Relaxed point defects in Mg3SeTe2 (Cmc21)

Each is one defect in a periodic cell, named by the atoms that it adds and removes. Nearby atoms may have rearranged, and its site needn't be the most stable one. Unless it was free, the lattice is the bulk crystal's, which may come from another functional.

Se in place of one Mg atom (Mg23Se9Te16, charge -3, atomic moments summing to 0.6 μB), relaxed in r2SCAN+rVV10:
48
Lattice="0 -7.6759 7.2031 0 -7.6759 -7.2031 13.3436 0 0" pbc="T T T"
Te 11.255 -6.457 -4.479
Te 2.268 -6.433 -4.463
Se 0.151 -10.322 -4.434
Te 4.591 -10.313 -4.411
Te 8.987 -10.26 -4.365
Se 6.669 -6.544 -4.333
Mg 8.853 -5.26 -3.728
Mg 2.218 -9.009 -3.589
Mg 4.545 -5.282 -3.533
Mg 0.129 -5.048 -3.466
Mg 11.419 -9.147 -3.41
Mg 6.754 -8.914 -3.338
Se 11.399 -11.731 -1.493
Te 8.835 -5.029 -0.886
Se 0.127 -4.945 -0.853
Te 2.356 -1.271 -0.854
Te 11.252 -1.281 -0.861
Te 4.209 -12.915 -0.799
Te 2.28 -9.08 -0.801
Se 6.904 -9.049 -0.762
Se 6.655 -1.352 -0.814
Se 0.667 -13.026 -0.659
Te 11.301 -8.487 -0.713
Te 4.583 -5.337 -0.743
Te 8.479 -13.105 -0.582
Mg 9.202 -10.375 -0.205
Mg 11.44 -13.892 -0.108
Mg 4.721 -10.327 -0.052
Mg 13.31 -10.565 -0.001
Mg 2.098 -6.418 -0.031
Mg 4.548 -2.654 -0.037
Mg 8.842 -2.396 0.036
Mg 11.289 -5.923 0.052
Mg 0.218 -2.575 0.169
Mg 6.248 -14.374 0.28
Mg 6.841 -6.658 0.258
Se 0.084 -10.357 2.673
Te 8.986 -10.262 2.678
Te 2.203 -6.423 2.745
Te 4.603 -10.283 2.774
Se 6.826 -6.469 2.849
Te 11.255 -6.397 2.782
Mg 11.369 -9.082 3.521
Mg 2.174 -9.101 3.606
Mg 4.62 -5.31 3.681
Mg 6.788 -8.876 3.789
Mg 8.97 -5.227 3.902
Mg 0.053 -4.968 4.047

Te in place of one Mg atom (Mg23Se8Te17, charge +4), relaxed in r2SCAN+rVV10:
48
Lattice="0 -7.6759 7.2031 0 -7.6759 -7.2031 13.3436 0 0" pbc="T T T"
Te 4.515 -10.145 -4.459
Te 8.836 -10.102 -4.529
Te 2.164 -6.421 -4.495
Se 13.28 -10.278 -4.4
Se 6.692 -6.435 -4.322
Te 11.127 -6.373 -4.35
Mg 4.654 -5.074 -3.713
Mg 2.085 -9.206 -3.62
Mg 11.19 -9.051 -3.558
Mg 8.761 -5.145 -3.537
Mg 6.692 -8.812 -3.369
Mg 13.224 -4.908 -3.337
Te 8.163 -12.596 -1.094
Te 4.252 -5.054 -0.962
Te 5.33 -12.656 -0.936
Te 2.233 -9.012 -0.859
Se 6.734 -1.319 -0.948
Te 11.171 -1.343 -0.938
Se 13.258 -12.756 -0.752
Te 11.173 -9.196 -0.789
Se 6.668 -8.736 -0.847
Se 0 -5.174 -0.788
Te 8.922 -5.197 -0.795
Te 2.139 -1.399 -0.751
Te 2.155 -14.042 -0.083
Mg 8.818 -2.552 -0.094
Mg 4.675 -9.994 0.01
Mg 8.662 -10.015 0.045
Mg 11.244 -6.471 0.026
Mg 6.565 -6.363 0.025
Mg 4.748 -2.525 0.021
Mg 2.072 -6.385 0.148
Mg 11.391 -14.292 0.204
Mg 0.096 -10.301 0.314
Mg 13.109 -2.868 0.286
Mg 6.899 -14.619 0.456
Se 6.625 -6.461 2.575
Te 4.45 -10.142 2.748
Te 8.832 -10.233 2.763
Te 11.106 -6.345 2.831
Se 0.029 -10.262 2.851
Te 2.23 -6.288 2.963
Mg 8.661 -5.113 3.227
Mg 2.102 -8.968 3.536
Mg 11.2 -9.025 3.473
Mg 4.697 -5.122 3.456
Mg 6.688 -8.765 3.675
Mg 13.288 -4.972 3.731

Te in place of one Mg atom (Mg23Se8Te17, charge +3, atomic moments summing to 0.6 μB), loosely relaxed in r2SCAN+rVV10:
48
Lattice="0 -7.6759 7.2031 0 -7.6759 -7.2031 13.3436 0 0" pbc="T T T"
Se 13.313 -10.233 -4.469
Te 8.858 -10.135 -4.507
Te 4.531 -10.204 -4.392
Te 2.244 -6.407 -4.449
Te 11.147 -6.351 -4.434
Se 6.732 -6.469 -4.299
Mg 4.693 -5.095 -3.685
Mg 2.101 -9.169 -3.615
Mg 11.221 -9.018 -3.618
Mg 8.802 -5.151 -3.555
Mg 13.275 -4.93 -3.398
Mg 6.712 -8.843 -3.338
Te 8.126 -12.616 -1.042
Se 13.073 -12.532 -0.869
Te 4.32 -5.118 -0.933
Se 6.765 -1.367 -0.921
Te 11.195 -1.291 -0.905
Te 5.169 -12.82 -0.842
Te 2.205 -8.998 -0.85
Te 11.116 -9.049 -0.841
Se 6.624 -8.808 -0.812
Te 8.876 -5.197 -0.809
Se 0.001 -5.125 -0.83
Te 2.312 -1.47 -0.781
Mg 8.867 -2.563 -0.076
Te 2.036 -14.094 -0.048
Mg 4.611 -10.096 -0.004
Mg 8.676 -10.027 0.037
Mg 11.233 -6.379 0.009
Mg 11.339 -14.131 0.074
Mg 2.062 -6.362 0.111
Mg 6.573 -6.44 0.076
Mg 4.801 -2.605 0.078
Mg 13.255 -2.774 0.197
Mg 13.342 -10.222 0.28
Mg 6.913 -14.655 0.473
Se 6.612 -6.481 2.629
Te 4.473 -10.165 2.748
Se 0.032 -10.251 2.832
Te 8.873 -10.224 2.763
Te 11.088 -6.335 2.805
Te 2.168 -6.299 2.926
Mg 8.646 -5.136 3.319
Mg 2.12 -8.98 3.546
Mg 11.232 -9.001 3.516
Mg 4.637 -5.194 3.526
Mg 6.703 -8.801 3.7
Mg 13.246 -4.907 3.72

Mg in place of one Se atom (Mg25Se7Te16, charge +2), relaxed in r2SCAN+rVV10:
48
Lattice="0 -7.6759 7.2031 0 -7.6759 -7.2031 13.3436 0 0" pbc="T T T"
Se 0.004 -10.364 -4.412
Te 4.513 -10.174 -4.396
Te 8.839 -10.177 -4.377
Se 6.668 -6.414 -4.376
Te 2.125 -6.338 -4.255
Te 11.216 -6.331 -4.268
Mg 2.102 -9.106 -3.645
Mg 11.252 -9.098 -3.647
Mg 4.619 -5.116 -3.551
Mg 8.718 -5.114 -3.558
Mg 6.673 -8.767 -3.338
Mg 13.273 -5.533 -2.192
Te 2.224 -8.868 -0.863
Te 11.13 -8.851 -0.859
Te 4.465 -12.809 -0.77
Se 6.676 -8.892 -0.772
Te 4.492 -5.12 -0.774
Te 8.854 -5.119 -0.773
Te 2.132 -1.434 -0.777
Se 6.674 -1.18 -0.79
Te 8.891 -12.801 -0.734
Te 11.213 -1.449 -0.741
Se 0.017 -12.702 -0.609
Mg 2.201 -14.139 0.015
Mg 11.183 -14.132 -0.032
Mg 4.579 -10.135 0.017
Mg 8.774 -10.122 0.031
Mg 4.612 -2.464 0.023
Mg 8.723 -2.469 0.046
Mg 0.002 -10.064 0.138
Mg 2.149 -6.27 0.126
Mg 6.672 -14.181 0.247
Mg 11.148 -6.289 0.218
Mg 0.014 -2.979 0.198
Mg 6.672 -6.54 0.262
Mg 0.01 -12.606 1.949
Te 4.499 -10.175 2.793
Te 8.847 -10.166 2.807
Se 13.339 -10.235 2.756
Se 6.674 -6.403 2.832
Te 2.171 -6.363 2.882
Te 11.165 -6.362 2.963
Mg 2.135 -9.05 3.631
Mg 4.586 -5.153 3.634
Mg 11.21 -9.063 3.671
Mg 8.739 -5.145 3.681
Mg 6.668 -8.762 3.841
Mg 0.019 -4.986 3.908

Mg in place of one Se atom (Mg25Se7Te16, charge +4), relaxed in r2SCAN+rVV10:
48
Lattice="0 -7.6759 7.2031 0 -7.6759 -7.2031 13.3436 0 0" pbc="T T T"
Te 4.701 -10.33 -4.439
Te 8.636 -10.33 -4.443
Se 6.673 -6.391 -4.421
Te 2.159 -6.429 -4.296
Te 11.181 -6.44 -4.317
Se -0.001 -10.077 -4.121
Mg 10.892 -9.184 -3.753
Mg 2.45 -9.174 -3.75
Mg 4.617 -5.085 -3.663
Mg 8.736 -5.089 -3.677
Mg 6.668 -8.699 -3.346
Mg 13.337 -7.678 -2.706
Te 2.137 -8.804 -0.932
Te 11.203 -8.792 -0.935
Te 4.531 -5.015 -0.893
Te 8.821 -5.014 -0.905
Se 6.665 -1.113 -0.889
Se 6.665 -8.779 -0.798
Te 4.488 -12.739 -0.728
Te 8.858 -12.735 -0.735
Te 2.226 -1.331 -0.733
Te 11.101 -1.333 -0.743
Se 0.004 -12.646 -0.486
Mg 2.202 -14.024 0.014
Mg 11.147 -14.023 -0.008
Mg 4.634 -10.1 -0.013
Mg 8.7 -10.094 -0.023
Mg 4.686 -2.414 0.016
Mg 8.641 -2.417 0.011
Mg 6.675 -14.164 0.222
Mg 13.338 -10.096 0.219
Mg 6.678 -6.405 0.188
Mg 2.717 -6.474 0.397
Mg 10.635 -6.46 0.398
Mg 13.334 -2.05 0.545
Mg 13.341 -12.548 2.278
Te 4.42 -10.127 2.74
Te 8.923 -10.127 2.73
Se 13.342 -10.105 2.754
Se 6.681 -6.477 2.754
Te 2.155 -6.267 3.017
Te 11.208 -6.261 3.016
Mg 2.105 -8.99 3.686
Mg 11.234 -8.988 3.678
Mg 6.674 -8.828 3.744
Mg 4.673 -5.252 3.728
Mg 8.689 -5.251 3.723
Mg 0.014 -4.86 4.055

Mg in place of one Se atom (Mg25Se7Te16, charge -2), loosely relaxed in r2SCAN+rVV10:
48
Lattice="0 -7.6759 7.2031 0 -7.6759 -7.2031 13.3436 0 0" pbc="T T T"
Te 2.201 -6.454 -4.735
Te 8.894 -10.147 -4.486
Te 11.162 -6.27 -4.49
Te 4.521 -10.286 -4.434
Se 6.654 -6.459 -4.372
Se 13.297 -10.244 -4.268
Mg 2.118 -9.007 -3.708
Mg 0.109 -4.773 -3.693
Mg 11.24 -8.904 -3.559
Mg 8.765 -5.172 -3.564
Mg 4.444 -5.307 -3.548
Mg 6.681 -8.849 -3.403
Mg 1.204 -4.537 -1.146
Te 10.957 -1.055 -0.959
Te 8.775 -12.655 -0.854
Se 13.319 -12.734 -0.869
Te 2.387 -9.138 -0.926
Te 4.565 -12.894 -0.808
Se 6.677 -8.882 -0.816
Te 11.201 -8.643 -0.831
Te 8.94 -5.166 -0.811
Se 6.588 -1.254 -0.816
Te 4.294 -5.289 -0.736
Te 1.939 -1.624 -0.567
Mg 2.094 -14.145 -0.331
Mg 11.162 -13.83 -0.055
Mg -0.001 -10.27 -0.136
Mg 8.877 -9.974 -0.051
Mg 8.747 -2.509 -0.106
Mg 12.007 -5.737 -0.046
Mg 4.515 -2.605 -0.027
Mg 4.67 -10.269 0.073
Mg 6.681 -6.462 0.132
Mg 6.722 -14.244 0.246
Mg 12.603 -2.908 0.38
Mg 1.584 -6.844 0.503
Se 13.216 -10.091 2.413
Te 8.796 -10.195 2.74
Te 11.143 -6.301 2.687
Se 6.702 -6.457 2.752
Te 4.443 -10.299 2.864
Te 2.237 -6.691 3.27
Mg 11.191 -8.944 3.472
Mg 8.799 -5.146 3.549
Mg 4.592 -5.263 3.611
Mg 0.005 -5.023 3.744
Mg 6.621 -8.818 3.796
Mg 1.908 -9.563 3.875

Mg in place of one Se atom (Mg25Se7Te16, charge -4), loosely relaxed in r2SCAN+rVV10:
48
Lattice="0 -7.6759 7.2031 0 -7.6759 -7.2031 13.3436 0 0" pbc="T T T"
Te 10.887 -6.409 -4.736
Te 8.84 -10.175 -4.509
Te 2.013 -6.272 -4.472
Te 4.47 -10.254 -4.38
Se 6.507 -6.426 -4.352
Se 13.304 -10.145 -4.21
Mg 2.096 -8.892 -3.634
Mg 11.186 -8.904 -3.561
Mg 8.674 -5.189 -3.604
Mg 6.651 -8.833 -3.411
Mg 4.321 -5.176 -3.408
Mg 12.866 -4.851 -3.335
Mg 1.421 -4.653 -1.312
Se 13.31 -12.7 -0.955
Te 11.149 -1.224 -1.016
Te 8.766 -12.764 -0.932
Te 2.358 -9.187 -0.852
Te 9.025 -5.167 -0.873
Te 4.607 -12.834 -0.818
Se 6.692 -8.882 -0.82
Te 11.079 -8.753 -0.838
Se 6.641 -1.279 -0.781
Te 4.471 -5.259 -0.613
Mg 12.204 -5.703 -0.503
Te 2.111 -1.184 -0.49
Mg 11.19 -13.956 -0.267
Mg 13.26 -10.28 -0.081
Mg 8.825 -10.114 -0.069
Mg 8.849 -2.512 -0.139
Mg 2.113 -13.852 -0.042
Mg 4.462 -2.536 0.005
Mg 4.689 -10.233 0.106
Mg 6.825 -6.464 0.161
Mg 6.7 -14.265 0.264
Mg 13.14 -2.975 0.362
Mg 1.61 -6.764 0.464
Se 13.143 -10.252 2.475
Te 11.213 -6.255 2.531
Te 8.776 -10.192 2.734
Se 6.709 -6.457 2.78
Te 4.436 -10.229 2.878
Te 2.233 -6.749 3.183
Mg 11.211 -8.885 3.397
Mg 8.858 -5.182 3.475
Mg 4.522 -5.279 3.568
Mg 0.102 -4.985 3.616
Mg 6.615 -8.815 3.829
Mg 1.807 -9.987 4.14

Mg in place of one Se atom (Mg25Se7Te16, charge +1, atomic moments summing to 0.3 μB), relaxed in r2SCAN+rVV10:
48
Lattice="0 -7.6759 7.2031 0 -7.6759 -7.2031 13.3436 0 0" pbc="T T T"
Te 4.571 -10.197 -4.42
Te 8.776 -10.204 -4.434
Te 2.187 -6.394 -4.386
Te 11.152 -6.409 -4.395
Se 6.666 -6.371 -4.337
Se 0.004 -10.229 -4.232
Mg 2.217 -9.122 -3.605
Mg 11.129 -9.13 -3.609
Mg 4.578 -5.115 -3.48
Mg 8.764 -5.123 -3.496
Mg 6.678 -8.742 -3.333
Mg 0.017 -6.858 -2.277
Te 4.478 -12.756 -0.766
Te 8.87 -12.797 -0.775
Se 6.666 -8.864 -0.765
Te 11.097 -8.766 -0.836
Te 2.201 -8.697 -0.828
Te 11.27 -1.46 -0.772
Te 2.107 -1.423 -0.764
Se 6.676 -1.168 -0.791
Te 4.376 -5.142 -0.714
Te 8.969 -5.149 -0.731
Se 13.34 -12.682 -0.548
Mg 2.177 -14.112 -0.063
Mg 11.174 -14.145 -0.058
Mg 4.546 -10.079 0.03
Mg 8.764 -10.124 0.029
Mg 4.591 -2.467 -0.022
Mg 8.769 -2.47 -0.034
Mg 13.336 -10.067 0.052
Mg 11.601 -6.002 0.096
Mg 6.675 -6.478 0.229
Mg 1.718 -5.903 0.167
Mg 6.666 -14.162 0.271
Mg 0.039 -3.038 0.36
Mg 13.334 -12.55 2.159
Se 0.001 -10.103 2.633
Te 4.477 -10.174 2.812
Te 8.861 -10.179 2.812
Se 6.673 -6.421 2.811
Te 2.161 -6.328 2.932
Te 11.192 -6.323 2.887
Mg 11.236 -9.014 3.64
Mg 4.594 -5.168 3.641
Mg 8.759 -5.174 3.628
Mg 2.107 -9.018 3.655
Mg 6.669 -8.773 3.831
Mg 13.342 -4.939 3.954

Mg in place of one Se atom (Mg25Se7Te16, charge -1, atomic moments summing to 0.3 μB), relaxed in r2SCAN+rVV10:
48
Lattice="0 -7.6759 7.2031 0 -7.6759 -7.2031 13.3436 0 0" pbc="T T T"
Te 2.22 -6.478 -4.71
Te 8.868 -10.146 -4.47
Te 11.161 -6.285 -4.49
Te 4.507 -10.27 -4.432
Se 6.661 -6.44 -4.363
Se 13.286 -10.277 -4.228
Mg 0.107 -4.774 -3.842
Mg 2.115 -9.025 -3.693
Mg 11.212 -8.907 -3.567
Mg 4.462 -5.29 -3.572
Mg 8.775 -5.164 -3.562
Mg 6.667 -8.829 -3.397
Mg 1.313 -4.523 -1.352
Te 2.315 -9.064 -0.906
Te 11.059 -1.222 -0.909
Te 4.538 -12.854 -0.817
Se 13.308 -12.762 -0.83
Te 8.811 -12.707 -0.846
Se 6.665 -8.885 -0.809
Te 11.177 -8.654 -0.833
Te 8.966 -5.147 -0.795
Se 6.578 -1.233 -0.814
Te 4.263 -5.279 -0.742
Te 1.94 -1.596 -0.608
Mg 2.1 -14.116 -0.277
Mg 11.169 -13.947 -0.06
Mg 13.306 -10.288 -0.14
Mg 8.72 -2.489 -0.083
Mg 8.854 -10.014 -0.038
Mg 11.917 -5.85 -0.038
Mg 4.509 -2.58 -0.015
Mg 4.621 -10.221 0.065
Mg 6.698 -6.482 0.146
Mg 6.697 -14.215 0.25
Mg 12.841 -2.923 0.448
Mg 1.704 -6.732 0.507
Se 13.199 -10.067 2.398
Se 6.687 -6.446 2.748
Te 11.127 -6.315 2.721
Te 8.785 -10.193 2.752
Te 4.431 -10.285 2.859
Te 2.22 -6.651 3.224
Mg 11.175 -8.968 3.497
Mg 4.593 -5.239 3.608
Mg 8.775 -5.137 3.559
Mg 1.906 -9.504 3.812
Mg 6.611 -8.807 3.797
Mg 13.321 -5.05 3.801

Mg in place of one Se atom (Mg25Se7Te16, charge -3, atomic moments summing to 0.3 μB), loosely relaxed in r2SCAN+rVV10:
48
Lattice="0 -7.6759 7.2031 0 -7.6759 -7.2031 13.3436 0 0" pbc="T T T"
Te 10.929 -6.446 -4.718
Te 8.832 -10.193 -4.519
Se 0.001 -10.281 -4.366
Se 6.57 -6.478 -4.391
Te 4.476 -10.297 -4.348
Te 1.999 -6.271 -4.288
Mg 11.238 -9.005 -3.662
Mg 2.081 -8.972 -3.639
Mg 8.704 -5.224 -3.607
Mg 4.464 -5.223 -3.505
Mg 6.657 -8.865 -3.39
Mg 12.583 -4.603 -3.277
Mg 1.508 -4.823 -1.676
Te 11.246 -1.33 -0.988
Te 8.802 -12.771 -0.946
Se 13.301 -12.698 -0.868
Te 11.112 -8.743 -0.923
Te 8.963 -5.176 -0.86
Te 2.273 -9.021 -0.82
Se 6.678 -8.905 -0.799
Se 6.677 -1.261 -0.805
Te 4.544 -12.795 -0.741
Te 4.458 -5.223 -0.683
Mg 12.073 -5.779 -0.564
Te 2.196 -1.131 -0.404
Mg 11.191 -14.029 -0.242
Mg 13.253 -10.257 -0.052
Mg 8.849 -10.102 -0.079
Mg 8.863 -2.511 -0.141
Mg 4.539 -2.526 0.039
Mg 2.08 -13.805 0.128
Mg 4.592 -10.156 0.11
Mg 0.08 -3.077 0.15
Mg 6.703 -14.24 0.22
Mg 6.765 -6.491 0.168
Mg 1.647 -6.509 0.537
Se 13.127 -10.155 2.489
Te 11.195 -6.24 2.525
Te 8.794 -10.217 2.727
Se 6.667 -6.476 2.786
Te 4.388 -10.241 2.9
Te 2.201 -6.763 3.227
Mg 11.172 -8.84 3.423
Mg 8.821 -5.193 3.46
Mg 4.509 -5.303 3.657
Mg 0.058 -5.031 3.732
Mg 6.608 -8.852 3.801
Mg 1.778 -9.803 4.177

Mg in place of one Te atom (Mg25Se8Te15, charge +4), relaxed in r2SCAN+rVV10:
48
Lattice="0 -7.6759 7.2031 0 -7.6759 -7.2031 13.3436 0 0" pbc="T T T"
Mg 13.323 -7.538 -6.502
Te 11.421 -6.464 -4.629
Te 8.909 -10.127 -4.453
Se 0.053 -10.157 -4.439
Te 4.634 -10.123 -4.38
Se 6.79 -6.447 -4.404
Mg 8.903 -5.208 -3.707
Mg 11.229 -9.064 -3.482
Mg 5.144 -4.865 -3.374
Mg 2.246 -9.585 -3.305
Mg 6.802 -8.759 -3.276
Mg 12.848 -4.689 -3.123
Te 8.608 -12.646 -0.852
Te 8.999 -5.13 -0.924
Te 11.285 -1.276 -0.782
Se 6.739 -1.234 -0.822
Se 13.325 -12.866 -0.748
Te 4.56 -12.727 -0.712
Te 11.239 -9.069 -0.741
Te 2.213 -9.028 -0.664
Se 6.719 -8.805 -0.735
Se 0.028 -5.262 -0.743
Te 4.471 -5.101 -0.748
Te 2.155 -1.226 -0.565
Mg 10.898 -13.835 -0.34
Mg 8.81 -2.505 -0.006
Mg 4.68 -10.073 0.101
Mg 8.785 -10.047 0.093
Mg 2.185 -6.383 0.078
Mg 11.207 -6.438 0.096
Mg 4.691 -2.451 0.062
Mg 6.657 -14.278 0.238
Mg 6.77 -6.432 0.185
Mg 0.002 -2.96 0.217
Mg 0.037 -10.447 0.323
Se 6.738 -6.42 2.746
Se 0.065 -10.249 2.888
Te 8.959 -10.207 2.854
Te 4.509 -10.091 2.885
Te 11.109 -6.293 2.858
Te 2.25 -6.27 2.972
Mg 11.297 -8.933 3.572
Mg 8.718 -5.07 3.58
Mg 2.127 -9.017 3.74
Mg 4.814 -5.082 3.691
Mg 6.782 -8.742 3.815
Mg 13.239 -4.902 3.767
Mg 2.267 -6.224 5.834

Mg in place of one Te atom (Mg25Se8Te15, charge -2), relaxed in r2SCAN+rVV10:
48
Lattice="0 -7.6759 7.2031 0 -7.6759 -7.2031 13.3436 0 0" pbc="T T T"
Mg 3.026 -6.863 -4.7
Se 13.138 -10.449 -4.521
Te 11.235 -6.379 -4.464
Te 8.689 -10.218 -4.417
Se 6.696 -6.294 -4.361
Te 4.111 -9.731 -4.319
Mg 11.134 -9.048 -3.737
Mg 8.876 -5.194 -3.664
Mg 0.601 -5.68 -3.477
Mg 6.537 -8.669 -3.419
Mg 1.281 -8.644 -3.34
Mg 4.468 -5.055 -3.2
Te 2.113 -1.395 -1.152
Te 4.499 -12.774 -1.116
Se 13.328 -12.831 -0.946
Te 11.236 -9.038 -0.904
Se 0.059 -5.111 -0.897
Te 11.132 -1.365 -0.86
Te 8.868 -12.817 -0.803
Se 6.707 -8.866 -0.827
Te 8.964 -5.154 -0.842
Se 6.664 -1.126 -0.751
Te 2.213 -9.068 -0.649
Te 4.659 -4.902 -0.379
Mg 2.216 -6.31 -0.199
Mg 2.114 -14.114 -0.096
Mg 11.363 -6.376 -0.051
Mg 11.263 -14.052 -0.029
Mg 4.647 -10.245 -0.03
Mg 8.822 -10.137 -0.035
Mg 8.724 -2.498 -0.005
Mg 0.036 -2.747 0.105
Mg 4.445 -2.153 0.122
Mg 6.559 -14.072 0.249
Mg 0.026 -10.535 0.208
Mg 6.806 -6.526 0.254
Te 11.166 -6.569 2.74
Te 2.213 -6.39 2.659
Se 0.117 -10.669 2.764
Te 4.682 -10.19 2.754
Te 8.901 -10.182 2.768
Se 6.723 -6.384 2.816
Mg 2.157 -9.151 3.257
Mg 4.552 -4.94 3.283
Mg 11.419 -9.278 3.559
Mg 8.852 -5.216 3.611
Mg 13.334 -5.107 3.692
Mg 6.728 -8.728 3.859

Mg in place of one Te atom (Mg25Se8Te15, charge -4), loosely relaxed in r2SCAN+rVV10:
48
Lattice="0 -7.6759 7.2031 0 -7.6759 -7.2031 13.3436 0 0" pbc="T T T"
Mg 2.301 -5.54 -4.587
Se 13.334 -10.251 -4.447
Te 8.863 -10.166 -4.362
Te 4.391 -10.127 -4.386
Se 6.857 -6.496 -4.378
Te 11.098 -6.351 -4.421
Mg 1.948 -8.264 -4.196
Mg 11.315 -8.999 -3.512
Mg 8.818 -5.147 -3.529
Mg 6.609 -8.854 -3.376
Mg 4.745 -5.354 -3.439
Mg 13.269 -4.899 -3.351
Mg 2.079 -6.343 -1.762
Se 13.272 -12.902 -0.982
Te 2.192 -1.523 -0.985
Te 4.445 -12.907 -0.9
Te 2.136 -9.131 -0.85
Te 8.794 -12.811 -0.752
Te 11.203 -9.066 -0.766
Se 6.647 -8.959 -0.79
Te 11.09 -1.295 -0.762
Se 6.671 -1.221 -0.759
Te 8.844 -5.155 -0.749
Se 13.208 -5.084 -0.739
Te 4.538 -5.183 -0.627
Mg 11.227 -13.97 0.013
Mg 4.47 -10.242 0.011
Mg 8.807 -10.109 0.001
Mg 11.238 -6.444 0.021
Mg 1.949 -14.291 0.13
Mg 4.562 -2.522 0.058
Mg 8.737 -2.503 0.069
Mg 13.328 -2.756 0.216
Mg 6.569 -14.193 0.259
Mg 6.669 -6.609 0.262
Mg 0.952 -11.209 0.738
Te 2.185 -6.424 2.622
Te 4.623 -10.213 2.822
Te 8.828 -10.164 2.823
Se 13.138 -10.128 2.849
Se 6.692 -6.392 2.828
Te 11.082 -6.262 2.803
Mg 2.092 -9.081 3.431
Mg 4.448 -5.171 3.513
Mg 11.15 -8.873 3.654
Mg 8.733 -5.124 3.671
Mg 0.126 -4.973 3.694
Mg 6.655 -8.738 3.856

Mg in place of one Te atom (Mg25Se8Te15, charge +1, atomic moments summing to 0.3 μB), loosely relaxed in r2SCAN+rVV10:
48
Lattice="0 -7.6759 7.2031 0 -7.6759 -7.2031 13.3436 0 0" pbc="T T T"
Mg 3.593 -7.296 -5.831
Te 8.848 -10.247 -4.41
Se 0.075 -10.057 -4.368
Te 4.314 -10.024 -4.377
Se 6.672 -6.451 -4.384
Te 11.228 -6.323 -4.415
Mg 11.209 -8.974 -3.603
Mg 4.33 -5.442 -3.612
Mg 8.804 -5.182 -3.603
Mg 6.678 -8.835 -3.395
Mg 1.913 -8.346 -3.443
Mg 0.26 -5.254 -3.337
Se 13.254 -12.669 -0.882
Te 4.511 -12.865 -0.766
Te 8.887 -12.814 -0.843
Se 6.658 -8.971 -0.803
Te 11.178 -8.973 -0.8
Te 4.42 -5.244 -0.792
Te 8.822 -5.171 -0.816
Te 11.158 -1.313 -0.833
Se 6.661 -1.25 -0.776
Te 2.195 -8.959 -0.705
Se 0.008 -5.006 -0.729
Te 2.243 -1.257 -0.725
Mg 11.244 -14.026 0.007
Mg 8.795 -10.16 0.01
Mg 11.234 -6.307 -0.014
Mg 4.65 -2.625 0.023
Mg 8.785 -2.519 0.004
Mg 4.57 -10.163 0.091
Mg 2.025 -6.321 0.094
Mg 6.821 -14.24 0.245
Mg 6.669 -6.606 0.203
Mg 0.002 -10.362 0.271
Mg 13.306 -2.634 0.286
Te 8.869 -10.196 2.796
Se 6.625 -6.488 2.793
Te 11.184 -6.421 2.771
Se 0.087 -10.464 2.863
Te 4.474 -10.373 2.867
Te 2.147 -6.318 2.962
Mg 2.133 -9.106 3.57
Mg 11.317 -9.122 3.59
Mg 8.775 -5.258 3.566
Mg 4.637 -5.074 3.573
Mg 13.157 -4.75 3.745
Mg 6.651 -8.873 3.83
Mg 2.021 -6.237 5.816

Mg in place of one Te atom (Mg25Se8Te15, charge -1, atomic moments summing to 0.2 μB), relaxed in r2SCAN+rVV10:
48
Lattice="0 -7.6759 7.2031 0 -7.6759 -7.2031 13.3436 0 0" pbc="T T T"
Mg 2.911 -6.907 -4.758
Se 13.171 -10.377 -4.48
Te 11.219 -6.413 -4.482
Te 8.69 -10.257 -4.439
Te 4.117 -9.768 -4.374
Se 6.834 -6.375 -4.424
Mg 11.099 -9.075 -3.71
Mg 8.92 -5.152 -3.64
Mg 4.726 -5.116 -3.502
Mg 6.55 -8.734 -3.442
Mg 0.419 -5.664 -3.428
Mg 1.276 -8.642 -3.171
Te 4.613 -12.726 -1.072
Te 2.14 -1.314 -1.016
Se 0.001 -12.783 -0.915
Te 11.247 -9.023 -0.884
Se 6.722 -8.867 -0.855
Te 11.147 -1.366 -0.857
Te 8.915 -12.826 -0.849
Se 0.054 -5.101 -0.842
Te 8.936 -5.148 -0.843
Se 6.659 -1.176 -0.791
Te 4.533 -5.035 -0.672
Te 2.205 -9.07 -0.565
Mg 2.212 -13.948 -0.241
Mg 11.29 -14.061 -0.054
Mg 8.826 -10.149 -0.058
Mg 4.678 -10.19 -0.007
Mg 11.326 -6.36 -0.028
Mg 2.127 -6.34 -0.002
Mg 8.743 -2.491 -0.023
Mg 0.034 -2.718 0.144
Mg 4.489 -2.323 0.053
Mg 6.661 -14.132 0.199
Mg 6.733 -6.509 0.179
Mg -0.001 -10.517 0.286
Te 8.875 -10.165 2.745
Se 6.661 -6.365 2.747
Se 0.096 -10.662 2.841
Te 4.619 -10.176 2.77
Te 11.18 -6.548 2.756
Te 2.219 -6.363 2.786
Mg 2.112 -9.137 3.396
Mg 4.556 -4.92 3.354
Mg 11.381 -9.255 3.57
Mg 8.824 -5.247 3.568
Mg 13.305 -5.04 3.721
Mg 6.704 -8.713 3.823
